Relaxed structures from a DFT study of Lu in place of Al at the 180° domain wall on (11-20) in wurtzite AlN

They can include metastable forms and reference structures, such as a clean host or a free molecule. Learned potentials proposed many of the starting structures, and made any amorphous part.

The defect with the wall at one place (Al119LuN120), relaxed in r2SCAN+rVV10:
240
Lattice="9.9454 0 0 0 10.7515 0 -0.0003 2.6871 23.3518" pbc="T T T"
N 2.796 2.967 0.814
Al 4.71 2.978 0.82
N 7.767 2.967 0.813
Al 9.682 2.979 0.818
N 0.31 4.739 0.815
Al 2.224 4.729 0.82
N 5.281 4.74 0.815
Al 7.195 4.729 0.82
N 2.796 8.342 0.815
N 7.767 8.343 0.816
Al 4.71 8.353 0.821
Al 9.682 8.354 0.821
N 0.309 10.115 0.808
Al 2.224 10.104 0.817
N 5.281 10.116 0.813
Al 7.194 10.105 0.818
N 2.808 0.275 2.339
Al 4.697 0.272 2.337
N 7.779 0.275 2.339
Al 9.669 0.273 2.327
N 0.321 2.056 2.34
Al 2.211 2.059 2.338
N 5.293 2.057 2.344
Al 7.182 2.059 2.336
N 2.807 5.649 2.344
Al 4.697 5.648 2.34
Al 9.669 5.648 2.336
N 7.779 5.65 2.343
N 0.321 7.43 2.34
Al 2.211 7.434 2.338
N 5.293 7.432 2.345
Al 7.183 7.434 2.339
N 2.803 2.957 3.89
Al 4.7 2.958 3.893
N 7.776 2.958 3.887
Al 9.673 2.959 3.887
N 0.317 4.748 3.885
Al 2.214 4.748 3.892
N 5.289 4.749 3.892
Al 7.186 4.749 3.891
N 2.804 8.332 3.889
Al 4.701 8.333 3.894
N 7.777 8.333 3.889
Al 9.674 8.332 3.885
N 0.319 10.122 3.868
Al 2.216 10.123 3.886
N 5.29 10.124 3.889
Al 7.185 10.123 3.886
N 0.319 2.058 5.432
Al 2.217 2.059 5.44
N 5.29 2.062 5.441
Al 7.187 2.062 5.434
N 2.805 5.644 5.441
Al 4.702 5.644 5.443
N 7.777 5.646 5.439
Al 9.675 5.641 5.434
N 0.32 7.431 5.428
Al 2.216 7.435 5.438
N 5.292 7.436 5.443
Al 7.19 7.437 5.439
N 2.81 11.022 5.431
Al 4.705 11.021 5.439
N 7.775 11.023 5.431
Al 9.673 11.022 5.406
N 0.325 10.125 6.929
N 2.8 2.953 6.995
Al 4.696 2.957 6.99
N 7.778 2.956 6.983
Al 9.676 2.951 6.982
N 0.317 4.737 6.978
Al 2.215 4.744 6.989
N 5.289 4.748 6.995
Al 7.185 4.746 6.985
N 2.807 8.332 6.989
Al 4.703 8.335 6.991
N 7.783 8.335 6.988
Al 9.683 8.334 6.973
Al 2.22 10.125 6.976
N 5.296 10.125 6.992
Al 7.19 10.123 6.98
N 5.292 2.06 8.54
Al 7.178 2.06 8.53
N 2.811 5.641 8.539
Al 9.669 5.641 8.518
Al 4.696 5.651 8.547
N 7.777 5.652 8.531
N 0.329 7.399 8.499
Al 2.217 7.425 8.538
N 5.299 7.436 8.542
Al 7.186 7.436 8.537
N 2.829 11.028 8.523
Al 4.713 11.025 8.548
N 7.786 11.027 8.53
Al 9.678 11.012 8.47
N 0.316 2.06 8.553
Al 2.216 2.058 8.557
N 0.366 10.001 9.865
N 7.724 2.987 10.045
Al 9.643 3.046 10.045
Al 9.691 8.293 10.023
Al 2.257 10.08 10.03
N 2.81 2.967 10.084
Al 4.727 2.985 10.07
Al 2.226 4.732 10.073
N 0.311 4.784 10.059
N 5.274 4.758 10.082
Al 7.182 4.753 10.062
N 2.821 8.319 10.067
Al 4.729 8.349 10.079
N 7.775 8.329 10.073
N 5.317 10.121 10.087
Al 7.223 10.101 10.061
Al 2.924 2.035 11.715
N 4.856 2.062 11.714
Al 7.819 2.137 11.72
N 9.708 2.311 11.725
Al 0.407 5.672 11.722
N 2.322 5.651 11.716
Al 5.384 5.668 11.726
N 7.303 5.653 11.714
Al 2.897 7.416 11.716
N 4.813 7.431 11.72
Al 7.872 7.422 11.723
N 9.791 7.448 11.718
Lu 0.21 11.024 11.706
N 2.413 11.004 11.674
Al 5.409 11.04 11.723
N 7.411 11.033 11.722
N 2.322 2.958 13.247
Al 2.908 4.752 13.246
Al 2.925 10.117 13.238
Al 0.426 3.023 13.274
Al 5.383 2.973 13.264
N 7.264 2.986 13.281
N 4.795 4.756 13.254
Al 7.884 4.765 13.26
N 9.775 4.797 13.282
Al 0.42 8.286 13.305
N 2.317 8.329 13.255
Al 5.387 8.322 13.255
N 7.266 8.309 13.261
N 4.83 10.124 13.257
Al 7.835 10.088 13.332
N 9.69 9.993 13.489
Al 2.897 2.06 14.807
N 4.791 2.067 14.81
Al 7.874 2.066 14.813
N 9.778 2.059 14.804
Al 0.426 5.642 14.84
N 2.322 5.639 14.811
Al 5.387 5.646 14.813
N 7.281 5.644 14.816
Al 2.904 7.434 14.815
N 4.797 7.438 14.814
Al 7.879 7.428 14.822
N 2.319 11.014 14.802
Al 5.377 11.029 14.825
N 7.263 11.035 14.842
N 9.773 7.404 14.852
Al 0.417 11.005 14.879
Al 0.415 2.95 16.369
N 2.312 2.954 16.36
Al 5.389 2.957 16.361
N 7.287 2.957 16.366
Al 2.905 4.745 16.362
N 4.801 4.747 16.362
Al 7.875 4.748 16.364
N 9.773 4.736 16.375
Al 0.412 8.333 16.38
N 2.311 8.332 16.362
Al 5.389 8.334 16.362
N 7.287 8.337 16.364
Al 2.901 10.122 16.364
N 4.794 10.123 16.367
Al 7.876 10.129 16.381
N 9.772 10.124 16.424
Al 2.904 2.061 17.912
N 4.801 2.061 17.911
Al 7.875 2.061 17.917
Al 0.417 5.641 17.919
N 2.315 5.644 17.911
Al 5.39 5.645 17.912
N 7.287 5.646 17.913
Al 2.903 7.436 17.913
N 4.801 7.436 17.912
Al 7.876 7.437 17.916
N 9.773 7.431 17.925
Al 0.42 11.023 17.947
N 2.317 11.022 17.917
Al 5.387 11.021 17.918
N 7.282 11.024 17.926
N 9.773 12.81 17.92
Al 0.418 2.959 19.464
N 2.316 2.957 19.462
Al 5.391 2.958 19.46
N 7.287 2.958 19.465
Al 2.905 4.748 19.46
N 4.802 4.749 19.462
Al 7.877 4.749 19.461
N 9.774 4.748 19.468
Al 0.418 8.332 19.468
N 2.315 8.332 19.463
Al 5.391 8.333 19.461
N 7.287 8.333 19.465
Al 2.906 10.123 19.464
N 4.801 10.123 19.466
Al 7.877 10.124 19.469
N 9.773 10.122 19.484
Al 0.422 5.647 21.017
N 2.312 5.649 21.009
Al 5.395 5.647 21.014
N 7.284 5.65 21.01
Al 2.909 7.434 21.015
N 4.798 7.432 21.01
Al 7.881 7.434 21.016
N 9.771 7.43 21.015
Al 0.423 11.024 21.026
N 2.313 11.026 21.012
Al 5.395 11.023 21.017
N 7.283 11.026 21.015
Al 2.909 12.81 21.013
N 4.798 12.808 21.008
Al 7.881 12.81 21.015
N 9.771 12.807 21.011
Al 0.41 2.978 22.531
N 2.325 2.967 22.536
Al 5.381 2.978 22.532
N 7.295 2.967 22.538
Al 2.896 4.729 22.533
N 4.811 4.74 22.538
Al 7.868 4.728 22.533
N 9.782 4.739 22.539
N 2.324 8.341 22.539
N 7.296 8.342 22.539
Al 0.41 8.353 22.535
Al 5.381 8.353 22.534
Al 2.897 10.103 22.535
N 4.81 10.115 22.54
Al 7.868 10.104 22.536
N 9.782 10.114 22.544

The defect with the wall at one place (Al119LuN120), relaxed in r2SCAN+rVV10:
240
Lattice="9.9454 0 0 0 10.7515 0 -0.0003 2.6871 23.3518" pbc="T T T"
N 2.804 2.967 0.816
Al 4.718 2.978 0.822
N 7.775 2.967 0.816
Al 9.69 2.979 0.821
N 0.318 4.739 0.817
Al 2.232 4.729 0.822
N 5.289 4.74 0.817
Al 7.203 4.729 0.822
N 2.804 8.343 0.817
N 7.775 8.343 0.818
Al 4.718 8.353 0.822
Al 9.689 8.354 0.823
N 0.317 10.115 0.81
Al 2.232 10.104 0.819
N 5.289 10.116 0.815
Al 7.203 10.105 0.82
N 2.816 0.276 2.34
Al 4.705 0.273 2.338
N 7.787 0.275 2.343
Al 9.677 0.273 2.329
N 0.329 2.057 2.342
Al 2.219 2.059 2.338
N 5.301 2.057 2.345
Al 7.191 2.059 2.34
Al 4.705 5.648 2.341
N 7.787 5.65 2.346
Al 9.677 5.648 2.339
N 2.816 5.65 2.345
N 0.329 7.431 2.342
Al 2.219 7.434 2.34
N 5.301 7.432 2.346
Al 7.191 7.434 2.341
N 2.812 2.959 3.89
Al 4.709 2.959 3.894
N 7.784 2.958 3.892
Al 9.682 2.96 3.89
N 0.326 4.748 3.887
Al 2.223 4.749 3.893
N 5.298 4.749 3.893
Al 7.195 4.748 3.895
N 2.812 8.334 3.891
Al 4.709 8.334 3.895
N 7.784 8.333 3.893
Al 9.682 8.333 3.888
N 0.326 10.123 3.871
Al 2.223 10.124 3.886
N 5.298 10.124 3.889
Al 7.194 10.123 3.891
N 0.327 2.059 5.434
Al 2.225 2.061 5.438
N 5.299 2.062 5.443
Al 7.196 2.061 5.442
N 2.813 5.647 5.442
Al 4.71 5.645 5.443
N 7.785 5.644 5.444
Al 9.683 5.642 5.436
N 0.327 7.431 5.43
Al 2.224 7.437 5.439
N 5.299 7.436 5.444
Al 7.197 7.436 5.443
N 2.818 11.024 5.429
Al 4.713 11.021 5.437
N 7.783 11.023 5.438
Al 9.679 11.023 5.408
N 0.328 10.125 6.931
N 2.813 2.957 6.989
Al 4.711 2.957 6.993
N 7.788 2.954 6.995
Al 9.685 2.95 6.985
N 0.327 4.736 6.98
Al 2.225 4.748 6.991
N 5.299 4.747 6.993
Al 7.194 4.745 6.993
N 2.813 8.337 6.991
Al 4.711 8.334 6.993
N 7.789 8.333 6.993
Al 9.688 8.333 6.976
Al 2.224 10.129 6.973
N 5.306 10.124 6.987
Al 7.199 10.122 6.991
Al 2.226 2.067 8.542
N 5.31 2.067 8.545
Al 7.204 2.06 8.547
N 2.819 5.645 8.539
Al 4.713 5.647 8.542
N 7.778 5.639 8.544
Al 9.674 5.642 8.515
N 0.327 7.404 8.503
Al 2.221 7.428 8.533
N 5.303 7.438 8.541
Al 7.196 7.434 8.541
N 2.838 11.036 8.513
Al 4.724 11.03 8.53
Al 9.684 11.005 8.476
N 0.322 2.059 8.55
N 7.781 11.014 8.553
N 0.41 9.993 9.867
Al 2.265 10.088 10.022
N 2.837 2.986 10.074
Al 4.717 2.973 10.091
N 7.778 2.958 10.108
Al 9.674 3.023 10.081
N 0.325 4.797 10.073
Al 2.216 4.765 10.095
N 5.305 4.756 10.101
Al 7.192 4.752 10.108
N 2.834 8.309 10.094
Al 4.713 8.322 10.1
N 7.783 8.329 10.1
Al 9.68 8.286 10.051
N 5.27 10.124 10.098
Al 7.174 10.117 10.117
Al 7.176 2.035 11.64
Al 2.281 2.137 11.635
N 5.243 2.062 11.641
N 0.393 2.311 11.629
N 2.797 5.653 11.641
Al 4.716 5.668 11.629
N 7.778 5.651 11.64
Al 9.693 5.672 11.633
N 0.309 7.448 11.637
Al 2.227 7.422 11.632
N 5.287 7.431 11.635
Al 7.202 7.416 11.639
N 2.69 11.033 11.633
Al 4.69 11.04 11.632
Lu 9.89 11.024 11.649
N 7.686 11.004 11.681
Al 0.457 3.046 13.309
N 2.376 2.986 13.31
Al 5.373 2.985 13.284
N 7.29 2.966 13.271
Al 7.874 4.732 13.282
Al 2.918 4.753 13.293
N 4.826 4.758 13.272
N 9.789 4.783 13.296
Al 0.409 8.293 13.332
N 2.325 8.329 13.282
Al 5.37 8.348 13.276
N 7.279 8.319 13.288
Al 2.877 10.101 13.294
N 4.783 10.121 13.268
Al 7.843 10.08 13.324
N 9.734 10.001 13.49
Al 2.922 2.06 14.825
N 4.808 2.059 14.815
Al 7.884 2.058 14.797
N 9.784 2.06 14.802
Al 0.431 5.641 14.836
N 7.289 5.641 14.816
N 2.323 5.652 14.824
Al 5.403 5.651 14.808
Al 2.914 7.436 14.818
N 4.801 7.436 14.813
Al 7.882 7.425 14.817
N 2.314 11.027 14.825
Al 5.387 11.024 14.807
N 7.271 11.028 14.832
N 9.77 7.399 14.856
Al 0.421 11.012 14.885
Al 0.424 2.951 16.373
N 2.321 2.956 16.372
Al 5.404 2.957 16.364
N 7.3 2.953 16.36
Al 2.915 4.746 16.369
N 4.811 4.748 16.36
Al 7.885 4.744 16.366
N 9.782 4.736 16.377
Al 0.417 8.334 16.383
N 2.317 8.335 16.367
Al 5.397 8.334 16.364
N 7.293 8.332 16.367
Al 2.91 10.123 16.375
N 4.804 10.124 16.363
Al 7.879 10.125 16.378
N 9.775 10.124 16.426
Al 2.913 2.062 17.92
N 4.81 2.061 17.913
Al 0.425 5.641 17.921
N 2.323 5.645 17.916
Al 5.398 5.644 17.912
N 7.295 5.644 17.913
Al 2.91 7.437 17.916
N 4.808 7.435 17.913
Al 7.883 7.435 17.917
N 9.78 7.43 17.927
Al 0.427 11.021 17.949
N 2.325 11.023 17.924
Al 5.395 11.02 17.915
N 7.289 11.022 17.924
Al 7.883 12.81 17.915
N 9.781 12.809 17.922
Al 0.426 2.959 19.466
N 2.324 2.958 19.467
Al 5.4 2.958 19.462
N 7.296 2.957 19.464
Al 2.914 4.748 19.464
N 4.81 4.749 19.463
Al 7.885 4.747 19.463
N 9.782 4.747 19.47
Al 0.425 8.332 19.471
N 2.323 8.333 19.467
Al 5.399 8.332 19.462
N 7.295 8.332 19.466
Al 2.914 10.123 19.469
N 4.81 10.123 19.466
Al 7.884 10.123 19.469
N 9.781 10.121 19.486
Al 0.43 5.647 21.019
N 2.32 5.65 21.012
Al 5.403 5.647 21.015
N 7.293 5.649 21.011
Al 2.917 7.434 21.018
N 4.806 7.431 21.011
Al 7.889 7.433 21.018
N 9.778 7.43 21.017
Al 0.431 11.023 21.028
N 2.321 11.026 21.016
Al 5.403 11.023 21.017
N 7.292 11.026 21.016
Al 2.918 12.81 21.017
N 4.807 12.808 21.01
Al 7.889 12.809 21.016
N 9.779 12.807 21.013
Al 0.418 2.978 22.533
N 2.333 2.967 22.539
Al 5.39 2.977 22.534
N 7.304 2.966 22.54
Al 2.905 4.729 22.535
N 4.819 4.74 22.54
Al 7.876 4.728 22.535
N 9.79 4.739 22.541
N 2.332 8.342 22.541
N 7.304 8.341 22.541
Al 0.417 8.352 22.538
Al 5.39 8.352 22.535
Al 2.905 10.103 22.538
N 4.819 10.115 22.541
Al 7.876 10.104 22.538
N 9.79 10.114 22.547

The defect with the wall at one place (Al119LuN120), relaxed in r2SCAN+rVV10:
240
Lattice="9.9454 0 0 0 10.7515 0 -0.0003 2.6871 23.3518" pbc="T T T"
N 2.804 2.967 0.817
Al 4.718 2.978 0.823
N 7.776 2.966 0.817
Al 9.691 2.978 0.821
N 0.318 4.74 0.817
Al 2.232 4.729 0.823
N 5.29 4.741 0.818
Al 7.204 4.729 0.823
N 2.804 8.343 0.819
N 7.775 8.342 0.818
Al 4.719 8.354 0.824
Al 9.69 8.354 0.822
N 0.317 10.115 0.811
Al 2.232 10.104 0.82
N 5.29 10.117 0.816
Al 7.204 10.104 0.82
N 2.815 0.275 2.342
Al 4.704 0.273 2.339
N 7.786 0.275 2.343
Al 9.676 0.273 2.331
N 0.328 2.057 2.344
Al 2.218 2.059 2.34
N 5.301 2.057 2.347
Al 7.19 2.059 2.341
N 2.815 5.65 2.346
Al 4.704 5.648 2.342
N 7.787 5.65 2.347
Al 9.677 5.648 2.339
N 0.328 7.431 2.343
Al 2.218 7.434 2.341
N 5.301 7.432 2.348
Al 7.19 7.434 2.341
N 2.81 2.958 3.892
Al 4.707 2.958 3.896
N 7.782 2.957 3.894
Al 9.679 2.959 3.892
N 0.324 4.748 3.889
Al 2.221 4.748 3.895
N 5.296 4.749 3.894
Al 7.193 4.748 3.896
N 2.81 8.333 3.893
Al 4.707 8.333 3.896
N 7.782 8.333 3.893
Al 9.68 8.333 3.889
N 0.324 10.123 3.875
Al 2.221 10.124 3.889
N 5.296 10.124 3.89
Al 7.191 10.123 3.891
N 0.323 2.059 5.438
Al 2.222 2.061 5.441
N 5.296 2.061 5.445
Al 7.192 2.062 5.443
N 2.81 5.646 5.444
Al 4.707 5.645 5.444
N 7.782 5.644 5.445
Al 9.68 5.642 5.438
N 0.324 7.432 5.433
Al 2.221 7.436 5.441
N 5.296 7.436 5.445
Al 7.193 7.436 5.443
N 2.813 11.023 5.434
Al 4.708 11.021 5.439
N 7.78 11.023 5.438
Al 9.676 11.023 5.415
N 0.322 10.124 6.942
N 2.808 2.956 6.992
Al 4.706 2.956 6.995
N 7.783 2.954 6.997
Al 9.679 2.952 6.989
N 0.323 4.738 6.984
Al 2.221 4.747 6.992
N 5.295 4.747 6.995
Al 7.191 4.745 6.993
N 2.808 8.336 6.993
Al 4.706 8.334 6.994
N 7.783 8.333 6.992
Al 9.682 8.333 6.978
Al 2.218 10.127 6.981
N 5.298 10.124 6.99
Al 7.193 10.123 6.988
Al 2.219 2.064 8.546
N 5.301 2.064 8.548
N 2.814 5.644 8.54
Al 4.709 5.645 8.544
N 7.777 5.642 8.544
Al 9.673 5.642 8.522
N 0.322 7.41 8.51
Al 2.217 7.43 8.539
N 5.298 7.436 8.543
Al 7.192 7.435 8.541
N 2.82 11.032 8.523
Al 4.704 11.027 8.533
N 7.775 11.015 8.548
Al 9.68 11.007 8.488
N 0.315 2.06 8.553
Al 7.197 2.061 8.551
N 0.393 10.017 9.909
N 2.82 2.974 10.083
Al 4.704 2.971 10.088
N 7.775 2.958 10.11
Al 9.68 3.017 10.086
N 0.321 4.796 10.081
Al 2.218 4.761 10.093
N 5.297 4.759 10.103
Al 7.191 4.755 10.101
N 2.819 8.304 10.099
Al 4.703 8.316 10.098
N 7.775 8.332 10.099
Al 9.68 8.292 10.054
Al 2.256 10.097 10.053
N 5.243 10.12 10.094
Al 7.138 10.114 10.086
Al 2.256 2.123 11.665
N 5.247 2.076 11.658
Al 7.135 2.076 11.665
N 0.399 2.292 11.66
N 2.807 5.646 11.657
Al 4.701 5.649 11.66
N 7.788 5.648 11.656
Al 9.679 5.657 11.658
N 0.318 7.449 11.654
Al 2.214 7.435 11.66
N 5.306 7.433 11.655
Al 7.194 7.434 11.661
N 2.738 11.026 11.662
Al 4.679 11.025 11.664
N 7.598 11.018 11.661
Lu 9.74 11.022 11.674
N 2.816 2.991 13.218
Al 4.716 2.997 13.2
N 7.769 2.965 13.193
Al 9.69 3.042 13.211
Al 2.225 4.748 13.198
Al 7.204 4.737 13.189
N 0.308 4.797 13.217
N 5.292 4.755 13.191
N 2.819 8.309 13.194
Al 4.716 8.331 13.19
N 7.763 8.333 13.202
Al 9.691 8.299 13.234
N 5.22 10.115 13.215
Al 7.133 10.084 13.203
Al 2.277 10.078 13.251
N 0.394 9.989 13.395
Al 7.874 2.027 14.827
N 9.797 2.046 14.82
Al 2.921 2.062 14.847
N 4.833 2.067 14.831
N 7.301 5.643 14.834
N 2.337 5.655 14.843
Al 5.391 5.661 14.838
Al 2.913 7.413 14.843
N 4.829 7.427 14.837
Al 7.86 7.408 14.849
Al 5.366 11.045 14.849
N 7.285 11.018 14.828
Al 0.421 5.669 14.863
N 9.766 7.404 14.869
Al 0.462 11.034 14.906
N 2.379 11.05 14.863
Al 0.432 2.955 16.361
N 2.323 2.965 16.372
Al 5.414 2.961 16.362
N 7.304 2.953 16.36
Al 2.921 4.747 16.366
N 4.811 4.743 16.366
Al 7.893 4.741 16.359
N 9.782 4.735 16.373
Al 0.428 8.339 16.365
N 2.322 8.341 16.363
Al 5.407 8.335 16.366
N 7.294 8.337 16.371
Al 2.93 10.124 16.383
N 4.814 10.119 16.38
Al 7.888 10.123 16.361
N 9.779 10.124 16.405
Al 2.918 2.062 17.919
N 4.816 2.062 17.913
Al 0.429 5.644 17.92
N 2.327 5.646 17.916
Al 5.403 5.646 17.916
N 7.301 5.643 17.911
Al 2.914 7.437 17.917
N 4.811 7.436 17.915
Al 7.891 7.435 17.918
N 9.788 7.435 17.919
Al 0.43 11.021 17.941
N 2.328 11.023 17.927
Al 5.407 11.022 17.924
N 7.301 11.021 17.917
Al 7.892 12.81 17.916
N 9.789 12.811 17.916
Al 0.431 2.959 19.463
N 2.328 2.959 19.466
Al 5.404 2.958 19.462
N 7.301 2.957 19.463
Al 2.917 4.749 19.463
N 4.814 4.749 19.464
Al 7.889 4.748 19.461
N 9.786 4.748 19.467
Al 0.43 8.332 19.467
N 2.327 8.334 19.466
Al 5.402 8.332 19.463
N 7.3 8.332 19.465
Al 2.918 10.124 19.471
N 4.815 10.124 19.47
Al 7.889 10.123 19.465
N 9.785 10.122 19.48
Al 0.433 5.647 21.018
N 2.323 5.65 21.012
Al 5.406 5.648 21.017
N 7.295 5.649 21.011
Al 2.92 7.434 21.018
N 4.809 7.432 21.012
Al 7.892 7.433 21.018
N 9.782 7.431 21.014
Al 0.433 11.024 21.025
N 2.323 11.026 21.017
Al 5.406 11.023 21.02
N 7.295 11.025 21.014
Al 2.92 12.81 21.018
N 4.81 12.808 21.011
Al 7.892 12.809 21.016
N 9.782 12.808 21.011
Al 0.42 2.978 22.533
N 2.334 2.967 22.54
Al 5.392 2.978 22.535
N 7.306 2.966 22.539
Al 2.906 4.729 22.536
N 4.821 4.74 22.541
Al 7.878 4.728 22.535
N 9.792 4.74 22.541
N 2.334 8.341 22.541
N 7.306 8.341 22.541
Al 0.419 8.353 22.537
Al 5.392 8.353 22.536
Al 2.906 10.103 22.539
N 4.821 10.115 22.543
Al 7.878 10.103 22.537
N 9.792 10.114 22.544

The defect with the wall at one place (Al119LuN120), relaxed in r2SCAN+rVV10:
240
Lattice="9.9454 0 0 0 10.7515 0 -0.0003 2.6871 23.3518" pbc="T T T"
N 2.803 2.967 0.816
Al 4.717 2.978 0.822
N 7.775 2.967 0.817
Al 9.69 2.979 0.821
N 0.317 4.74 0.817
Al 2.231 4.729 0.822
N 5.289 4.74 0.818
Al 7.203 4.729 0.823
N 2.803 8.342 0.818
N 7.775 8.342 0.819
Al 4.717 8.354 0.823
Al 9.689 8.354 0.823
N 0.316 10.116 0.811
Al 2.231 10.105 0.819
N 5.288 10.116 0.815
Al 7.202 10.105 0.82
N 2.814 0.275 2.342
Al 4.704 0.273 2.339
N 7.786 0.275 2.343
Al 9.676 0.273 2.331
N 0.327 2.057 2.343
Al 2.217 2.059 2.34
N 5.3 2.057 2.346
Al 7.19 2.059 2.341
N 2.814 5.65 2.346
Al 4.704 5.648 2.342
N 7.786 5.65 2.347
Al 9.676 5.648 2.34
N 0.328 7.431 2.343
Al 2.217 7.434 2.341
N 5.3 7.432 2.347
Al 7.19 7.434 2.342
N 2.81 2.958 3.892
Al 4.707 2.958 3.896
N 7.782 2.958 3.894
Al 9.679 2.959 3.892
N 0.324 4.748 3.89
Al 2.221 4.749 3.895
N 5.296 4.75 3.895
Al 7.193 4.749 3.896
N 2.81 8.333 3.893
Al 4.707 8.333 3.896
N 7.782 8.333 3.894
Al 9.68 8.333 3.89
N 0.324 10.123 3.875
Al 2.221 10.124 3.889
N 5.296 10.124 3.89
Al 7.192 10.124 3.892
N 0.324 2.06 5.438
Al 2.222 2.061 5.44
N 5.296 2.061 5.445
Al 7.193 2.062 5.444
N 2.811 5.646 5.444
Al 4.708 5.645 5.445
N 7.783 5.645 5.445
Al 9.681 5.642 5.439
N 0.325 7.432 5.434
Al 2.221 7.437 5.442
N 5.296 7.436 5.446
Al 7.194 7.436 5.444
N 2.814 11.023 5.434
Al 4.709 11.021 5.439
N 7.78 11.023 5.438
Al 9.677 11.023 5.414
N 0.323 10.124 6.941
N 2.809 2.956 6.992
Al 4.707 2.957 6.996
N 7.784 2.955 6.997
Al 9.681 2.952 6.989
N 0.325 4.739 6.985
Al 2.223 4.747 6.993
N 5.296 4.747 6.995
Al 7.192 4.746 6.995
N 2.809 8.336 6.994
Al 4.707 8.334 6.996
N 7.785 8.334 6.994
Al 9.684 8.333 6.979
Al 2.219 10.127 6.98
N 5.3 10.124 6.989
Al 7.194 10.124 6.989
Al 2.22 2.065 8.545
N 5.304 2.065 8.549
N 2.816 5.644 8.541
Al 4.711 5.645 8.546
N 7.779 5.643 8.545
Al 9.675 5.643 8.523
N 0.324 7.41 8.511
Al 2.22 7.43 8.54
N 5.3 7.436 8.544
Al 7.194 7.436 8.543
N 2.823 11.033 8.522
Al 4.707 11.028 8.532
N 7.778 11.016 8.549
Al 9.682 11.007 8.487
N 0.317 2.061 8.553
Al 7.2 2.062 8.551
N 0.399 10.015 9.904
N 2.822 2.975 10.081
Al 4.707 2.971 10.091
N 7.778 2.961 10.109
Al 9.683 3.017 10.088
N 0.323 4.797 10.083
Al 2.22 4.763 10.096
N 5.3 4.759 10.104
Al 7.195 4.758 10.105
N 2.822 8.304 10.101
Al 4.707 8.314 10.102
N 7.779 8.334 10.1
Al 9.684 8.291 10.058
Al 2.262 10.097 10.052
N 5.246 10.119 10.092
Al 7.141 10.117 10.09
Al 2.261 2.123 11.658
N 5.245 2.079 11.66
Al 7.14 2.079 11.659
N 0.398 2.291 11.66
N 2.806 5.642 11.661
Al 4.707 5.646 11.659
N 7.787 5.647 11.662
Al 9.685 5.658 11.659
Al 2.22 7.437 11.66
N 5.304 7.437 11.661
Al 7.201 7.44 11.66
N 0.317 7.458 11.663
N 2.737 11.019 11.662
Al 4.688 11.021 11.66
N 7.603 11.019 11.662
Lu 9.751 11.015 11.666
N 2.826 2.98 13.237
Al 4.704 2.973 13.232
N 7.784 2.963 13.209
Al 9.68 3.018 13.235
N 0.327 4.792 13.236
Al 2.217 4.761 13.227
N 5.304 4.754 13.213
Al 7.192 4.754 13.219
N 2.826 8.308 13.221
Al 4.704 8.316 13.223
N 7.783 8.337 13.221
N 5.252 10.114 13.227
Al 7.139 10.114 13.238
Al 9.68 8.293 13.271
Al 2.261 10.095 13.278
N 0.408 10.009 13.43
Al 2.231 2.048 14.747
Al 7.214 2.04 14.743
N 0.309 2.054 14.746
N 5.302 2.057 14.746
Al 4.722 5.664 14.747
N 7.769 5.646 14.757
N 2.811 5.653 14.756
Al 9.683 5.659 14.771
N 0.315 7.398 14.791
Al 2.228 7.41 14.757
N 5.293 7.426 14.754
Al 7.203 7.412 14.751
N 2.824 11.049 14.774
Al 4.722 11.05 14.761
N 7.773 11.02 14.755
Al 9.698 11.029 14.814
Al 0.415 2.973 16.394
N 2.328 2.966 16.385
Al 5.397 2.974 16.386
N 7.31 2.958 16.384
Al 2.908 4.727 16.388
N 4.824 4.736 16.382
Al 7.87 4.723 16.394
N 9.783 4.73 16.395
N 2.333 8.35 16.384
Al 5.39 8.35 16.39
N 7.304 8.335 16.387
Al 0.417 8.357 16.401
Al 2.912 10.11 16.399
N 4.828 10.115 16.391
Al 7.862 10.1 16.403
N 9.771 10.113 16.437
Al 2.916 2.061 17.91
Al 0.431 5.645 17.912
N 2.322 5.649 17.912
Al 5.402 5.646 17.91
N 7.292 5.648 17.917
Al 2.915 7.436 17.91
N 4.806 7.431 17.915
Al 7.892 7.432 17.913
N 9.781 7.429 17.923
Al 0.431 11.023 17.936
N 2.322 11.027 17.923
Al 5.402 11.024 17.918
N 7.288 11.026 17.925
N 4.807 12.809 17.912
Al 7.89 12.808 17.914
N 9.78 12.806 17.92
Al 0.429 2.959 19.465
N 2.326 2.958 19.463
Al 5.401 2.958 19.462
N 7.298 2.956 19.463
Al 2.914 4.749 19.462
N 4.811 4.749 19.462
Al 7.888 4.747 19.464
N 9.785 4.749 19.466
Al 0.428 8.332 19.469
N 2.325 8.332 19.464
Al 5.401 8.333 19.463
N 7.298 8.331 19.464
Al 2.915 10.123 19.469
N 4.811 10.124 19.467
Al 7.887 10.122 19.469
N 9.784 10.123 19.48
Al 0.431 5.647 21.017
N 2.321 5.65 21.01
Al 5.403 5.647 21.015
N 7.293 5.649 21.011
Al 2.917 7.434 21.016
N 4.807 7.431 21.011
Al 7.89 7.434 21.017
N 9.779 7.431 21.015
Al 0.431 11.023 21.025
N 2.321 11.026 21.015
Al 5.403 11.023 21.018
N 7.293 11.025 21.015
Al 2.918 12.811 21.015
N 4.808 12.808 21.009
Al 7.89 12.81 21.016
N 9.78 12.808 21.011
Al 0.418 2.978 22.533
N 2.333 2.967 22.538
Al 5.39 2.977 22.534
N 7.304 2.966 22.54
Al 2.905 4.729 22.534
N 4.819 4.74 22.54
Al 7.876 4.728 22.535
N 9.791 4.74 22.54
N 2.332 8.341 22.541
N 7.304 8.341 22.541
Al 0.418 8.353 22.537
Al 5.39 8.352 22.536
Al 2.905 10.104 22.537
N 4.819 10.115 22.542
Al 7.876 10.103 22.538
N 9.79 10.114 22.545
